Relaxed structures from a DFT study of the reaction Bi (adatom) + Ge (top layer) → Bi (top layer) + Ge (adatom) (incorporation of an adatom) on clean Si(001)-2×1, with its top layer of Ge

They can include metastable forms, forms that only their symmetry keeps from distorting, and reference structures, such as a clean host or a free molecule. Many lattices were held, and may come from another functional. Learned potentials proposed many of the starting structures, and made any amorphous part.

A slab (1 Bi, 16 Ge, 32 H and 96 Si atoms, net moment 1 μB), relaxed in r2SCAN+rVV10 with the first 64 atoms held:
145
Lattice="15.3748 0 0 0 15.3748 0 0 0 25" pbc="T T F"
H 1.922 0.789 6
H 5.766 0.789 6
H 9.609 0.789 6
H 13.453 0.789 6
H 1.922 3.055 6
H 5.766 3.055 6
H 9.609 3.055 6
H 13.453 3.055 6
H 1.922 4.633 6
H 5.766 4.633 6
H 9.609 4.633 6
H 13.453 4.633 6
H 1.922 6.899 6
H 5.766 6.899 6
H 9.609 6.899 6
H 13.453 6.899 6
H 1.922 8.476 6
H 5.766 8.476 6
H 9.609 8.476 6
H 13.453 8.476 6
H 1.922 10.742 6
H 5.766 10.742 6
H 9.609 10.742 6
H 13.453 10.742 6
H 1.922 12.32 6
H 5.766 12.32 6
H 9.609 12.32 6
H 13.453 12.32 6
H 1.922 14.586 6
H 5.766 14.586 6
H 9.609 14.586 6
H 13.453 14.586 6
Si 1.922 1.922 6.968
Si 5.766 1.922 6.968
Si 9.609 1.922 6.968
Si 13.453 1.922 6.968
Si 1.922 5.766 6.968
Si 5.766 5.766 6.968
Si 9.609 5.766 6.968
Si 13.453 5.766 6.968
Si 1.922 9.609 6.968
Si 5.766 9.609 6.968
Si 9.609 9.609 6.968
Si 13.453 9.609 6.968
Si 1.922 13.453 6.968
Si 5.766 13.453 6.968
Si 9.609 13.453 6.968
Si 13.453 13.453 6.968
Si 0 1.922 8.327
Si 3.844 1.922 8.327
Si 7.687 1.922 8.327
Si 11.531 1.922 8.327
Si 0 5.766 8.327
Si 3.844 5.766 8.327
Si 7.687 5.766 8.327
Si 11.531 5.766 8.327
Si 0 9.609 8.327
Si 3.844 9.609 8.327
Si 7.687 9.609 8.327
Si 11.531 9.609 8.327
Si 0 13.453 8.327
Si 3.844 13.453 8.327
Si 7.687 13.453 8.327
Si 11.531 13.453 8.327
Si 3.855 0.002 9.675
Si 7.663 0.004 9.675
Si 3.896 3.844 9.682
Si 7.68 3.844 9.679
Si 11.58 3.844 9.682
Si 15.357 3.844 9.689
Si 3.855 7.685 9.674
Si 7.664 7.683 9.674
Si 11.547 7.69 9.691
Si 15.309 7.691 9.691
Si 3.894 11.531 9.674
Si 7.686 11.531 9.674
Si 11.578 11.531 9.686
Si 15.339 11.531 9.682
Si 11.547 15.371 9.692
Si 15.309 15.371 9.692
Si 1.932 11.532 10.934
Si 1.892 0.005 10.957
Si 1.949 3.846 10.963
Si 9.633 3.845 10.961
Si 1.891 7.682 10.954
Si 9.601 7.702 10.981
Si 9.635 11.531 10.968
Si 9.6 15.359 10.983
Si 5.755 0.028 11.07
Si 5.793 3.845 11.107
Si 13.471 3.845 11.125
Si 5.755 7.658 11.069
Si 5.794 11.531 11.088
Si 13.465 11.531 11.139
Si 13.422 7.709 11.152
Si 13.421 15.354 11.152
Si 1.916 1.92 12.3
Si 9.612 1.924 12.292
Si 1.918 5.77 12.304
Si 9.61 5.765 12.296
Si 1.906 9.621 12.269
Si 9.595 9.623 12.311
Si 1.907 13.441 12.274
Si 9.589 13.436 12.316
Si 5.829 9.573 12.428
Si 5.827 13.488 12.431
Si 5.782 1.925 12.495
Si 13.431 1.92 12.524
Si 5.782 5.763 12.496
Si 13.431 5.77 12.525
Si 13.416 9.64 12.577
Si 13.414 13.423 12.576
Si 3.829 9.629 13.645
Si 7.764 9.531 13.747
Si 3.83 13.434 13.653
Si 0.062 1.798 13.786
Si 7.765 1.793 13.781
Si 11.439 2.046 13.807
Si 3.788 2.062 13.77
Si 3.79 5.629 13.775
Si 11.438 5.646 13.808
Si 0.062 5.889 13.789
Si 7.762 5.898 13.789
Si 0.098 9.499 13.817
Si 7.759 13.53 13.756
Si 0.096 13.558 13.819
Si 11.392 9.788 13.864
Si 11.391 13.278 13.864
Ge 2.911 0.035 14.601
Ge 0.934 3.843 14.598
Ge 8.617 3.845 14.597
Ge 2.915 7.657 14.602
Ge 10.549 7.701 14.595
Ge 10.549 15.366 14.589
Ge 0.975 11.528 14.742
Ge 8.024 11.529 15.017
Ge 3.563 11.53 15.062
Ge 0.528 0.006 15.403
Ge 3.324 3.843 15.385
Ge 10.996 3.845 15.418
Ge 0.535 7.68 15.404
Ge 8.162 7.725 15.36
Ge 8.166 15.345 15.355
Ge 10.736 11.531 15.527
Bi 5.839 11.405 16.805

A slab (1 Bi, 16 Ge, 32 H and 96 Si atoms, net moment 1 μB), relaxed in r2SCAN+rVV10 with the first 64 atoms held:
145
Lattice="15.3748 0 0 0 15.3748 0 0 0 25" pbc="T T F"
H 1.922 0.789 6
H 5.766 0.789 6
H 9.609 0.789 6
H 13.453 0.789 6
H 1.922 3.055 6
H 5.766 3.055 6
H 9.609 3.055 6
H 13.453 3.055 6
H 1.922 4.633 6
H 5.766 4.633 6
H 9.609 4.633 6
H 13.453 4.633 6
H 1.922 6.899 6
H 5.766 6.899 6
H 9.609 6.899 6
H 13.453 6.899 6
H 1.922 8.476 6
H 5.766 8.476 6
H 9.609 8.476 6
H 13.453 8.476 6
H 1.922 10.742 6
H 5.766 10.742 6
H 9.609 10.742 6
H 13.453 10.742 6
H 1.922 12.32 6
H 5.766 12.32 6
H 9.609 12.32 6
H 13.453 12.32 6
H 1.922 14.586 6
H 5.766 14.586 6
H 9.609 14.586 6
H 13.453 14.586 6
Si 1.922 1.922 6.968
Si 5.766 1.922 6.968
Si 9.609 1.922 6.968
Si 13.453 1.922 6.968
Si 1.922 5.766 6.968
Si 5.766 5.766 6.968
Si 9.609 5.766 6.968
Si 13.453 5.766 6.968
Si 1.922 9.609 6.968
Si 5.766 9.609 6.968
Si 9.609 9.609 6.968
Si 13.453 9.609 6.968
Si 1.922 13.453 6.968
Si 5.766 13.453 6.968
Si 9.609 13.453 6.968
Si 13.453 13.453 6.968
Si 0 1.922 8.327
Si 3.844 1.922 8.327
Si 7.687 1.922 8.327
Si 11.531 1.922 8.327
Si 0 5.766 8.327
Si 3.844 5.766 8.327
Si 7.687 5.766 8.327
Si 11.531 5.766 8.327
Si 0 9.609 8.327
Si 3.844 9.609 8.327
Si 7.687 9.609 8.327
Si 11.531 9.609 8.327
Si 0 13.453 8.327
Si 3.844 13.453 8.327
Si 7.687 13.453 8.327
Si 11.531 13.453 8.327
Si 3.892 0 9.681
Si 7.682 -0.001 9.689
Si 3.863 3.843 9.681
Si 7.651 3.848 9.692
Si 11.544 3.845 9.684
Si 15.325 3.844 9.683
Si 3.896 7.686 9.681
Si 7.665 7.685 9.678
Si 11.565 7.689 9.683
Si 15.369 7.681 9.671
Si 3.858 11.533 9.678
Si 7.637 11.533 9.682
Si 11.539 11.532 9.679
Si 15.335 11.537 9.669
Si 11.574 15.373 9.69
Si 15.351 15.372 9.691
Si 1.903 3.841 10.955
Si 9.603 3.862 10.986
Si 1.945 7.686 10.957
Si 9.613 7.695 10.969
Si 1.901 11.533 10.955
Si 9.585 11.541 10.966
Si 1.942 15.373 10.959
Si 9.635 15.365 10.987
Si 5.788 -0.001 11.11
Si 5.747 3.844 11.116
Si 13.426 3.835 11.117
Si 5.786 7.685 11.119
Si 13.479 7.669 11.082
Si 5.738 11.535 11.11
Si 13.441 11.554 11.083
Si 13.463 15.365 11.133
Si 1.92 1.921 12.291
Si 9.607 1.928 12.306
Si 1.928 5.762 12.289
Si 9.592 5.795 12.321
Si 1.911 9.61 12.287
Si 9.491 9.62 12.283
Si 9.629 13.441 12.328
Si 1.921 13.45 12.295
Si 13.502 9.609 12.415
Si 5.767 1.918 12.506
Si 13.445 1.919 12.522
Si 5.78 5.759 12.515
Si 13.472 5.766 12.506
Si 5.756 9.617 12.5
Si 13.434 13.437 12.536
Si 5.77 13.456 12.504
Si 11.453 9.597 13.548
Si 3.771 1.794 13.779
Si 11.451 1.776 13.805
Si 0.073 2.044 13.783
Si 7.758 2.026 13.79
Si 0.085 5.626 13.785
Si 7.778 5.664 13.787
Si 11.475 5.806 13.792
Si 3.777 5.892 13.779
Si 3.761 9.487 13.77
Si 0.062 9.733 13.78
Si 7.725 9.752 13.802
Si 0.069 13.315 13.784
Si 7.76 13.319 13.786
Si 11.442 13.509 13.838
Si 3.775 13.581 13.782
Ge 2.91 3.844 14.593
Ge 0.932 7.684 14.591
Ge 2.904 11.534 14.596
Ge 0.935 15.366 14.592
Ge 8.629 15.358 14.591
Ge 10.526 3.789 14.658
Ge 10.645 11.492 14.912
Ge 10.819 7.76 15.027
Ge 3.318 0 15.391
Ge 0.525 3.834 15.402
Ge 8.138 3.837 15.383
Ge 3.32 7.693 15.384
Ge 0.51 11.523 15.397
Ge 8.115 11.534 15.42
Ge 11.005 15.348 15.407
Bi 8.058 7.708 15.502
Ge 12.008 9.708 16.043

A slab (1 Bi, 16 Ge, 32 H and 96 Si atoms, net moment 1 μB), relaxed in r2SCAN+rVV10 with the first 64 atoms held:
145
Lattice="15.3748 0 0 0 15.3748 0 0 0 25" pbc="T T F"
H 1.922 0.789 6
H 5.766 0.789 6
H 9.609 0.789 6
H 13.453 0.789 6
H 1.922 3.055 6
H 5.766 3.055 6
H 9.609 3.055 6
H 13.453 3.055 6
H 1.922 4.633 6
H 5.766 4.633 6
H 9.609 4.633 6
H 13.453 4.633 6
H 1.922 6.899 6
H 5.766 6.899 6
H 9.609 6.899 6
H 13.453 6.899 6
H 1.922 8.476 6
H 5.766 8.476 6
H 9.609 8.476 6
H 13.453 8.476 6
H 1.922 10.742 6
H 5.766 10.742 6
H 9.609 10.742 6
H 13.453 10.742 6
H 1.922 12.32 6
H 5.766 12.32 6
H 9.609 12.32 6
H 13.453 12.32 6
H 1.922 14.586 6
H 5.766 14.586 6
H 9.609 14.586 6
H 13.453 14.586 6
Si 1.922 1.922 6.968
Si 5.766 1.922 6.968
Si 9.609 1.922 6.968
Si 13.453 1.922 6.968
Si 1.922 5.766 6.968
Si 5.766 5.766 6.968
Si 9.609 5.766 6.968
Si 13.453 5.766 6.968
Si 1.922 9.609 6.968
Si 5.766 9.609 6.968
Si 9.609 9.609 6.968
Si 13.453 9.609 6.968
Si 1.922 13.453 6.968
Si 5.766 13.453 6.968
Si 9.609 13.453 6.968
Si 13.453 13.453 6.968
Si 0 1.922 8.327
Si 3.844 1.922 8.327
Si 7.687 1.922 8.327
Si 11.531 1.922 8.327
Si 0 5.766 8.327
Si 3.844 5.766 8.327
Si 7.687 5.766 8.327
Si 11.531 5.766 8.327
Si 0 9.609 8.327
Si 3.844 9.609 8.327
Si 7.687 9.609 8.327
Si 11.531 9.609 8.327
Si 0 13.453 8.327
Si 3.844 13.453 8.327
Si 7.687 13.453 8.327
Si 11.531 13.453 8.327
Si 11.537 0.002 9.687
Si 15.319 -0.001 9.686
Si 3.888 3.841 9.677
Si 7.681 3.846 9.687
Si 11.573 3.845 9.69
Si 15.352 3.844 9.688
Si 3.864 7.687 9.681
Si 7.645 7.685 9.683
Si 11.548 7.689 9.675
Si 15.34 7.68 9.669
Si 3.891 11.533 9.678
Si 7.662 11.535 9.677
Si 11.566 11.53 9.679
Si 15.369 11.537 9.673
Si 3.863 15.373 9.685
Si 7.645 15.372 9.693
Si 1.899 -0.001 10.957
Si 1.941 3.843 10.958
Si 9.632 3.864 10.989
Si 1.907 7.686 10.955
Si 9.597 7.7 10.963
Si 1.945 11.533 10.959
Si 9.614 11.544 10.959
Si 9.592 15.368 10.989
Si 13.419 -0.001 11.121
Si 5.784 3.829 11.103
Si 13.464 3.841 11.129
Si 5.749 7.688 11.114
Si 13.447 7.662 11.082
Si 5.777 11.538 11.111
Si 13.478 11.55 11.082
Si 5.746 15.359 11.125
Si 1.919 1.921 12.291
Si 9.605 1.931 12.316
Si 1.923 5.766 12.292
Si 9.65 5.804 12.315
Si 1.912 9.607 12.288
Si 9.492 9.624 12.276
Si 9.572 13.44 12.321
Si 1.924 13.454 12.295
Si 13.507 9.607 12.413
Si 5.763 1.913 12.509
Si 13.442 1.915 12.527
Si 5.747 5.751 12.483
Si 13.449 5.768 12.524
Si 5.753 9.613 12.499
Si 5.799 13.444 12.532
Si 13.457 13.444 12.515
Si 11.455 9.6 13.537
Si 7.759 5.772 13.719
Si 7.743 1.745 13.807
Si 0.073 1.791 13.786
Si 3.767 2.044 13.781
Si 11.446 2.035 13.814
Si 3.769 5.633 13.786
Si 11.459 5.664 13.826
Si 0.076 5.894 13.782
Si 0.063 9.481 13.78
Si 3.762 9.74 13.773
Si 7.725 9.746 13.792
Si 3.782 13.318 13.778
Si 7.79 13.416 13.829
Si 11.458 13.377 13.801
Si 0.076 13.582 13.786
Ge 0.938 3.842 14.593
Ge 8.65 3.764 14.598
Ge 2.908 7.689 14.592
Ge 0.929 11.53 14.594
Ge 2.911 15.364 14.592
Ge 10.506 0.013 14.654
Ge 10.568 11.446 14.944
Ge 10.891 7.716 14.954
Ge 0.526 -0.001 15.4
Ge 3.32 3.837 15.395
Ge 11.02 3.843 15.418
Ge 0.514 7.69 15.394
Ge 3.315 11.528 15.392
Ge 8.04 11.548 15.391
Ge 8.131 15.295 15.375
Bi 8.144 7.724 15.516
Ge 11.992 9.69 16.038

A slab (1 Bi, 16 Ge, 32 H and 96 Si atoms, net moment 1 μB), relaxed in r2SCAN+rVV10 with the first 64 atoms held:
145
Lattice="15.3748 0 0 0 15.3748 0 0 0 25" pbc="T T F"
H 1.922 0.789 6
H 5.766 0.789 6
H 9.609 0.789 6
H 13.453 0.789 6
H 1.922 3.055 6
H 5.766 3.055 6
H 9.609 3.055 6
H 13.453 3.055 6
H 1.922 4.633 6
H 5.766 4.633 6
H 9.609 4.633 6
H 13.453 4.633 6
H 1.922 6.899 6
H 5.766 6.899 6
H 9.609 6.899 6
H 13.453 6.899 6
H 1.922 8.476 6
H 5.766 8.476 6
H 9.609 8.476 6
H 13.453 8.476 6
H 1.922 10.742 6
H 5.766 10.742 6
H 9.609 10.742 6
H 13.453 10.742 6
H 1.922 12.32 6
H 5.766 12.32 6
H 9.609 12.32 6
H 13.453 12.32 6
H 1.922 14.586 6
H 5.766 14.586 6
H 9.609 14.586 6
H 13.453 14.586 6
Si 1.922 1.922 6.968
Si 5.766 1.922 6.968
Si 9.609 1.922 6.968
Si 13.453 1.922 6.968
Si 1.922 5.766 6.968
Si 5.766 5.766 6.968
Si 9.609 5.766 6.968
Si 13.453 5.766 6.968
Si 1.922 9.609 6.968
Si 5.766 9.609 6.968
Si 9.609 9.609 6.968
Si 13.453 9.609 6.968
Si 1.922 13.453 6.968
Si 5.766 13.453 6.968
Si 9.609 13.453 6.968
Si 13.453 13.453 6.968
Si 0 1.922 8.327
Si 3.844 1.922 8.327
Si 7.687 1.922 8.327
Si 11.531 1.922 8.327
Si 0 5.766 8.327
Si 3.844 5.766 8.327
Si 7.687 5.766 8.327
Si 11.531 5.766 8.327
Si 0 9.609 8.327
Si 3.844 9.609 8.327
Si 7.687 9.609 8.327
Si 11.531 9.609 8.327
Si 0 13.453 8.327
Si 3.844 13.453 8.327
Si 7.687 13.453 8.327
Si 11.531 13.453 8.327
Si 3.873 0.006 9.66
Si 7.674 0.002 9.678
Si 11.581 0.003 9.682
Si 15.363 0.002 9.672
Si 3.872 3.839 9.692
Si 7.653 3.842 9.695
Si 11.535 3.84 9.693
Si 15.327 3.844 9.681
Si 3.895 7.69 9.681
Si 7.678 7.69 9.694
Si 11.571 7.692 9.696
Si 15.361 7.688 9.679
Si 3.848 11.522 9.669
Si 7.655 11.529 9.684
Si 11.548 11.528 9.679
Si 15.328 11.529 9.677
Si 1.939 0.002 10.953
Si 9.63 0.015 10.966
Si 1.904 3.844 10.958
Si 9.589 3.845 11.006
Si 1.944 7.689 10.956
Si 9.626 7.712 11.003
Si 1.9 11.531 10.958
Si 9.604 11.523 10.977
Si 5.761 0.01 11.065
Si 13.486 0.004 11.099
Si 5.763 3.825 11.136
Si 13.43 3.846 11.111
Si 5.786 7.69 11.119
Si 13.479 7.69 11.111
Si 5.736 11.499 11.078
Si 13.435 11.527 11.103
Si 1.919 1.92 12.291
Si 9.589 1.917 12.349
Si 1.921 5.767 12.29
Si 9.607 5.777 12.333
Si 1.919 9.609 12.293
Si 1.933 13.457 12.285
Si 9.672 13.461 12.279
Si 9.579 9.639 12.365
Si 5.713 13.445 12.392
Si 5.759 1.881 12.526
Si 13.461 1.919 12.498
Si 5.751 5.762 12.508
Si 13.454 5.77 12.504
Si 5.762 9.612 12.526
Si 13.453 9.611 12.505
Si 13.487 13.454 12.478
Si 7.725 13.429 13.566
Si 7.743 1.748 13.834
Si 11.481 1.743 13.785
Si 3.762 1.773 13.788
Si 0.073 2.048 13.78
Si 0.073 5.644 13.778
Si 7.748 5.786 13.762
Si 3.763 5.892 13.785
Si 11.473 5.949 13.799
Si 3.765 9.469 13.784
Si 11.47 9.453 13.805
Si 7.742 9.64 13.833
Si 0.072 9.74 13.783
Si 0.089 13.329 13.769
Si 3.79 13.574 13.766
Si 11.512 13.619 13.759
Ge 0.943 0.001 14.594
Ge 2.91 3.833 14.588
Ge 10.754 3.842 14.562
Ge 0.933 7.691 14.599
Ge 2.924 11.529 14.587
Ge 10.733 11.553 14.572
Ge 8.323 3.789 14.921
Ge 8.306 11.601 15.132
Ge 8.545 15.236 15.107
Ge 0.526 3.846 15.386
Ge 3.32 7.682 15.405
Ge 0.535 11.54 15.387
Ge 11.083 15.345 15.425
Ge 3.336 15.35 15.398
Ge 11.107 7.698 15.456
Bi 8.205 7.679 15.59
Ge 6.931 13.552 15.945

A slab (1 Bi, 16 Ge, 32 H and 96 Si atoms, net moment 1 μB), relaxed in r2SCAN+rVV10 with the first 64 atoms held:
145
Lattice="15.3748 0 0 0 15.3748 0 0 0 25" pbc="T T F"
H 1.922 0.789 6
H 5.766 0.789 6
H 9.609 0.789 6
H 13.453 0.789 6
H 1.922 3.055 6
H 5.766 3.055 6
H 9.609 3.055 6
H 13.453 3.055 6
H 1.922 4.633 6
H 5.766 4.633 6
H 9.609 4.633 6
H 13.453 4.633 6
H 1.922 6.899 6
H 5.766 6.899 6
H 9.609 6.899 6
H 13.453 6.899 6
H 1.922 8.476 6
H 5.766 8.476 6
H 9.609 8.476 6
H 13.453 8.476 6
H 1.922 10.742 6
H 5.766 10.742 6
H 9.609 10.742 6
H 13.453 10.742 6
H 1.922 12.32 6
H 5.766 12.32 6
H 9.609 12.32 6
H 13.453 12.32 6
H 1.922 14.586 6
H 5.766 14.586 6
H 9.609 14.586 6
H 13.453 14.586 6
Si 1.922 1.922 6.968
Si 5.766 1.922 6.968
Si 9.609 1.922 6.968
Si 13.453 1.922 6.968
Si 1.922 5.766 6.968
Si 5.766 5.766 6.968
Si 9.609 5.766 6.968
Si 13.453 5.766 6.968
Si 1.922 9.609 6.968
Si 5.766 9.609 6.968
Si 9.609 9.609 6.968
Si 13.453 9.609 6.968
Si 1.922 13.453 6.968
Si 5.766 13.453 6.968
Si 9.609 13.453 6.968
Si 13.453 13.453 6.968
Si 0 1.922 8.327
Si 3.844 1.922 8.327
Si 7.687 1.922 8.327
Si 11.531 1.922 8.327
Si 0 5.766 8.327
Si 3.844 5.766 8.327
Si 7.687 5.766 8.327
Si 11.531 5.766 8.327
Si 0 9.609 8.327
Si 3.844 9.609 8.327
Si 7.687 9.609 8.327
Si 11.531 9.609 8.327
Si 0 13.453 8.327
Si 3.844 13.453 8.327
Si 7.687 13.453 8.327
Si 11.531 13.453 8.327
Si 3.885 -0.001 9.69
Si 11.582 0.001 9.682
Si 15.369 -0.001 9.694
Si 3.861 3.847 9.684
Si 7.642 3.845 9.688
Si 11.542 3.843 9.681
Si 15.338 3.847 9.688
Si 3.888 7.688 9.68
Si 7.684 7.679 9.664
Si 11.572 7.686 9.678
Si 15.358 7.685 9.681
Si 3.853 11.531 9.68
Si 7.651 11.538 9.672
Si 11.537 11.535 9.676
Si 15.325 11.533 9.682
Si 7.663 15.37 9.693
Si 1.913 3.857 10.981
Si 9.592 3.853 10.972
Si 1.937 7.71 10.965
Si 9.627 7.686 10.959
Si 9.591 11.523 10.967
Si 1.895 11.558 10.969
Si 1.949 15.364 10.994
Si 9.632 15.372 10.959
Si 13.475 0.003 11.118
Si 5.741 3.836 11.121
Si 13.432 3.833 11.106
Si 5.803 7.662 11.079
Si 13.465 7.689 11.104
Si 5.754 11.552 11.083
Si 13.42 11.553 11.096
Si 5.771 15.353 11.133
Si 1.924 1.932 12.312
Si 9.608 1.921 12.294
Si 1.947 5.801 12.315
Si 9.574 5.782 12.301
Si 1.863 9.631 12.294
Si 9.558 9.595 12.293
Si 1.951 13.445 12.345
Si 9.604 13.45 12.296
Si 5.822 9.605 12.401
Si 5.76 1.909 12.513
Si 13.454 1.925 12.519
Si 5.801 5.76 12.513
Si 13.465 5.759 12.488
Si 13.431 9.626 12.468
Si 5.728 13.432 12.544
Si 13.453 13.459 12.515
Si 3.813 9.559 13.579
Si 11.459 5.796 13.745
Si 11.438 9.586 13.733
Si 3.776 1.76 13.806
Si 11.455 1.783 13.791
Si 7.757 2.029 13.78
Si 0.076 2.054 13.8
Si 0.077 5.641 13.782
Si 7.782 5.662 13.792
Si 3.814 5.849 13.805
Si 7.746 9.717 13.761
Si 0.013 9.815 13.777
Si 0.072 13.327 13.791
Si 7.746 13.335 13.777
Si 11.453 13.59 13.791
Si 3.743 13.45 13.87
Ge 2.91 3.802 14.641
Ge 10.529 3.794 14.616
Ge 0.792 7.746 14.574
Ge 10.513 11.584 14.618
Ge 0.945 15.371 14.603
Ge 8.622 15.366 14.592
Ge 10.828 7.692 15.057
Ge 3.016 11.451 15.065
Ge 3.214 7.758 15.192
Ge 11.006 -0.001 15.403
Ge 8.149 3.833 15.376
Ge 0.517 3.854 15.413
Ge 0.477 11.544 15.426
Ge 8.12 11.528 15.366
Ge 3.316 15.331 15.403
Bi 8.049 7.71 15.512
Ge 4.606 9.769 15.945

A slab (1 Bi, 16 Ge, 32 H and 96 Si atoms, net moment 1 μB), relaxed in r2SCAN+rVV10 with the first 64 atoms held:
145
Lattice="15.3748 0 0 0 15.3748 0 0 0 25" pbc="T T F"
H 1.922 0.789 6
H 5.766 0.789 6
H 9.609 0.789 6
H 13.453 0.789 6
H 1.922 3.055 6
H 5.766 3.055 6
H 9.609 3.055 6
H 13.453 3.055 6
H 1.922 4.633 6
H 5.766 4.633 6
H 9.609 4.633 6
H 13.453 4.633 6
H 1.922 6.899 6
H 5.766 6.899 6
H 9.609 6.899 6
H 13.453 6.899 6
H 1.922 8.476 6
H 5.766 8.476 6
H 9.609 8.476 6
H 13.453 8.476 6
H 1.922 10.742 6
H 5.766 10.742 6
H 9.609 10.742 6
H 13.453 10.742 6
H 1.922 12.32 6
H 5.766 12.32 6
H 9.609 12.32 6
H 13.453 12.32 6
H 1.922 14.586 6
H 5.766 14.586 6
H 9.609 14.586 6
H 13.453 14.586 6
Si 1.922 1.922 6.968
Si 5.766 1.922 6.968
Si 9.609 1.922 6.968
Si 13.453 1.922 6.968
Si 1.922 5.766 6.968
Si 5.766 5.766 6.968
Si 9.609 5.766 6.968
Si 13.453 5.766 6.968
Si 1.922 9.609 6.968
Si 5.766 9.609 6.968
Si 9.609 9.609 6.968
Si 13.453 9.609 6.968
Si 1.922 13.453 6.968
Si 5.766 13.453 6.968
Si 9.609 13.453 6.968
Si 13.453 13.453 6.968
Si 0 1.922 8.327
Si 3.844 1.922 8.327
Si 7.687 1.922 8.327
Si 11.531 1.922 8.327
Si 0 5.766 8.327
Si 3.844 5.766 8.327
Si 7.687 5.766 8.327
Si 11.531 5.766 8.327
Si 0 9.609 8.327
Si 3.844 9.609 8.327
Si 7.687 9.609 8.327
Si 11.531 9.609 8.327
Si 0 13.453 8.327
Si 3.844 13.453 8.327
Si 7.687 13.453 8.327
Si 11.531 13.453 8.327
Si 3.883 0 9.676
Si 7.691 0.009 9.665
Si 11.582 0.002 9.677
Si 15.359 0.002 9.682
Si 3.861 3.84 9.684
Si 7.641 3.844 9.688
Si 11.544 3.844 9.681
Si 15.339 3.837 9.689
Si 3.889 7.688 9.695
Si 7.654 7.692 9.692
Si 11.57 7.686 9.682
Si 15.369 7.687 9.693
Si 3.854 11.533 9.681
Si 7.65 11.523 9.673
Si 11.537 11.529 9.675
Si 15.325 11.531 9.68
Si 9.637 0.001 10.958
Si 1.914 3.828 10.983
Si 9.593 3.858 10.97
Si 1.947 7.697 10.993
Si 9.618 7.691 10.96
Si 1.895 11.505 10.967
Si 9.591 11.518 10.966
Si 1.937 15.351 10.968
Si 5.8 0.028 11.066
Si 13.434 3.838 11.106
Si 5.74 3.857 11.121
Si 5.771 7.711 11.149
Si 13.467 7.682 11.108
Si 5.755 11.508 11.086
Si 13.42 11.525 11.095
Si 13.471 15.373 11.111
Si 1.946 1.885 12.318
Si 9.614 1.925 12.29
Si 1.925 5.754 12.312
Si 9.567 5.784 12.3
Si 1.95 9.618 12.34
Si 9.563 9.598 12.303
Si 1.861 13.428 12.297
Si 9.597 13.45 12.285
Si 5.809 13.47 12.391
Si 5.783 1.919 12.501
Si 13.447 1.922 12.507
Si 5.77 5.77 12.528
Si 13.474 5.756 12.499
Si 13.47 9.606 12.49
Si 13.414 13.442 12.487
Si 5.739 9.643 12.562
Si 3.807 13.504 13.586
Si 11.457 5.792 13.74
Si 11.458 9.58 13.738
Si 3.809 1.836 13.815
Si 11.455 1.781 13.792
Si 0.073 2.038 13.781
Si 7.768 2.04 13.778
Si 0.08 5.628 13.802
Si 7.77 5.669 13.787
Si 3.776 5.923 13.804
Si 0.074 9.734 13.787
Si 7.761 9.725 13.783
Si 0.007 13.246 13.776
Si 7.734 13.346 13.758
Si 11.435 13.581 13.778
Si 3.739 9.616 13.868
Ge 10.527 3.794 14.615
Ge 2.905 3.884 14.646
Ge 0.943 7.688 14.606
Ge 10.515 11.572 14.616
Ge 0.796 15.31 14.576
Ge 8.614 15.37 14.581
Ge 10.84 7.688 15.055
Ge 2.992 11.603 15.075
Ge 3.216 15.299 15.203
Ge 0.51 3.824 15.415
Ge 8.148 3.841 15.374
Ge 3.319 7.73 15.398
Ge 0.458 11.515 15.424
Ge 8.121 11.556 15.366
Ge 11.001 15.365 15.396
Bi 8.079 7.698 15.519
Ge 4.6 13.263 15.941
